Relaxed surfaces of NbGaGe (Fdd2)

Miller indices refer to the conventional cell with roughly a = 5.0 Å, b = 8.9 Å, c = 8.7 Å. A slab's termination, or an adsorbate's site, needn't be the most stable one. Unless it was free, the lattice is the bulk crystal's, which may come from another functional.

A (010) slab (4 Ga, 4 Ge and 4 Nb atoms), relaxed in r2SCAN:
12
Lattice="5.0075 0 0 -2.4193 4.3843 0 0 0 21.4525" pbc="T T F"
Ge -0.166 1.358 7.328
Ga 2.755 3.003 7.306
Nb 0.136 4.297 7.564
Nb 1.276 2.255 9.422
Ga 3.804 0.794 9.697
Ge -1.237 3.628 9.662
Ga 1.3 0.794 11.756
Ge 1.267 3.628 11.791
Nb -1.228 2.255 12.03
Nb -2.367 4.297 13.889
Ge 2.337 1.358 14.124
Ga 0.252 3.003 14.146

A (010) slab with N added as an adsorbate (12 Ga, 12 Ge, 1 N and 12 Nb atoms), relaxed in r2SCAN with the first 18 atoms held:
37
Lattice="-7.4268 4.3843 0 -0.1689 -8.7686 0 0 0 21.4525" pbc="T T F"
Ge -0.335 -7.41 6.078
Ga -2.421 -5.765 6.056
Ge -2.755 -3.026 6.078
Ga -4.84 -1.381 6.056
Ge -5.174 1.358 6.078
Ga -7.26 3.003 6.056
Nb -5.04 -4.471 6.314
Nb -7.459 -0.087 6.314
Nb -2.452 -0.087 6.314
Nb -3.901 -6.514 8.172
Nb -6.32 -2.13 8.172
Nb -1.312 -2.13 8.172
Ga -1.372 -7.975 8.447
Ge -1.406 -5.14 8.412
Ga -3.792 -3.591 8.447
Ge -3.825 -0.756 8.412
Ga -6.211 0.794 8.447
Ge -6.244 3.628 8.412
Ga -6.326 -3.612 10.465
Ga -1.29 -3.62 10.512
Ge -1.391 -0.8 10.501
Ga -3.754 0.807 10.522
Ge -3.892 -5.12 10.553
Ge -6.311 -0.757 10.56
Nb -1.368 -6.566 10.782
Nb -3.79 -2.133 10.772
Nb -6.253 2.297 10.779
Nb -2.614 -4.337 12.681
Nb -4.947 -0.12 12.691
Nb -0.055 0.011 12.668
Ge -0.231 -3.103 12.834
Ge -2.772 1.465 12.845
Ga -5.046 -5.482 12.918
Ga -7.185 -1.605 12.909
Ga -2.312 -1.372 13.068
Ge -4.582 -2.674 13.41
N -6.316 -3.58 13.706

A (010) slab with N added as an adsorbate (12 Ga, 12 Ge, 1 N and 12 Nb atoms), relaxed in r2SCAN with the first 18 atoms held:
37
Lattice="-7.4268 4.3843 0 -0.1689 -8.7686 0 0 0 21.4525" pbc="T T F"
Ge -0.335 -7.41 6.078
Ga -2.421 -5.765 6.056
Ge -2.755 -3.026 6.078
Ga -4.84 -1.381 6.056
Ge -5.174 1.358 6.078
Ga -7.26 3.003 6.056
Nb -5.04 -4.471 6.314
Nb -7.459 -0.087 6.314
Nb -2.452 -0.087 6.314
Nb -3.901 -6.514 8.172
Nb -6.32 -2.13 8.172
Nb -1.312 -2.13 8.172
Ga -1.372 -7.975 8.447
Ge -1.406 -5.14 8.412
Ga -3.792 -3.591 8.447
Ge -3.825 -0.756 8.412
Ga -6.211 0.794 8.447
Ge -6.244 3.628 8.412
Ge -3.882 -5.096 10.511
Ga -6.397 -3.583 10.483
Ga -1.25 -3.584 10.544
Ga -3.71 0.751 10.474
Ge -6.327 -0.781 10.588
Ge -1.341 -0.808 10.567
Nb -6.181 2.242 10.742
Nb -1.419 -6.503 10.76
Nb -3.841 -2.148 10.754
Nb -0.497 -8.389 12.658
Ga -5.379 -4.604 12.69
Nb -2.45 -4.612 12.677
Nb -4.812 -0.267 12.661
Ge -0.173 -2.9 12.826
Ge -3.797 2.03 12.836
N -1.247 -6.53 12.966
Ga -2.242 -1.352 13.058
Ga -7.129 -1.109 13.239
Ge -4.224 -2.622 13.607

A (010) slab with N added as an adsorbate (12 Ga, 12 Ge, 1 N and 12 Nb atoms), relaxed in r2SCAN with the first 18 atoms held:
37
Lattice="-7.4268 4.3843 0 -0.1689 -8.7686 0 0 0 21.4525" pbc="T T F"
Ge -0.335 -7.41 6.078
Ga -2.421 -5.765 6.056
Ge -2.755 -3.026 6.078
Ga -4.84 -1.381 6.056
Ge -5.174 1.358 6.078
Ga -7.26 3.003 6.056
Nb -5.04 -4.471 6.314
Nb -7.459 -0.087 6.314
Nb -2.452 -0.087 6.314
Nb -3.901 -6.514 8.172
Nb -6.32 -2.13 8.172
Nb -1.312 -2.13 8.172
Ga -1.372 -7.975 8.447
Ge -1.406 -5.14 8.412
Ga -3.792 -3.591 8.447
Ge -3.825 -0.756 8.412
Ga -6.211 0.794 8.447
Ge -6.244 3.628 8.412
Ge -3.926 -5.138 10.535
Ga -6.316 -3.59 10.507
Ga -1.305 -3.589 10.525
Ga -3.716 0.781 10.509
Ge -6.354 -0.783 10.554
Ge -1.315 -0.743 10.552
Nb -3.814 -2.142 10.74
Nb -6.236 2.234 10.746
Nb -1.423 -6.492 10.765
Nb -2.55 -4.524 12.649
Nb -7.553 -4.395 12.684
Nb -5.191 0.159 12.672
Ge -5.202 -3.072 12.824
Ga -5.018 -5.684 12.88
Ge -0.37 -2.853 12.884
Ga -2.501 -1.107 12.861
Ge -2.762 1.514 12.936
Ga -7.453 -1.588 13.008
N -6.817 0.072 13.779

A (010) slab (12 Ga, 12 Ge and 12 Nb atoms), relaxed in r2SCAN with the first 18 atoms held:
36
Lattice="-7.4268 4.3843 0 -0.1689 -8.7686 0 0 0 21.4525" pbc="T T F"
Ge -0.335 -7.41 6.078
Ga -2.421 -5.765 6.056
Ge -2.755 -3.026 6.078
Ga -4.84 -1.381 6.056
Ge -5.174 1.358 6.078
Ga -7.26 3.003 6.056
Nb -5.04 -4.471 6.314
Nb -7.459 -0.087 6.314
Nb -2.452 -0.087 6.314
Nb -3.901 -6.514 8.172
Nb -6.32 -2.13 8.172
Nb -1.312 -2.13 8.172
Ga -1.372 -7.975 8.447
Ge -1.406 -5.14 8.412
Ga -3.792 -3.591 8.447
Ge -3.825 -0.756 8.412
Ga -6.211 0.794 8.447
Ge -6.244 3.628 8.412
Ge -3.887 -5.135 10.537
Ga -6.329 -3.605 10.539
Ga -1.291 -3.586 10.502
Ge -1.377 -0.775 10.547
Ga -3.726 0.788 10.516
Ge -6.326 -0.755 10.559
Nb -3.825 -2.132 10.724
Nb -6.244 2.266 10.74
Nb -1.4 -6.545 10.771
Nb -0.106 -0.023 12.648
Nb -2.526 -4.434 12.654
Nb -4.923 -0.137 12.681
Ge -0.129 -3.237 12.816
Ga -5.153 -5.202 12.851
Ga -7.141 -1.71 12.87
Ge -2.925 1.627 12.865
Ga -2.262 -1.47 12.986
Ge -4.499 -2.671 13.33
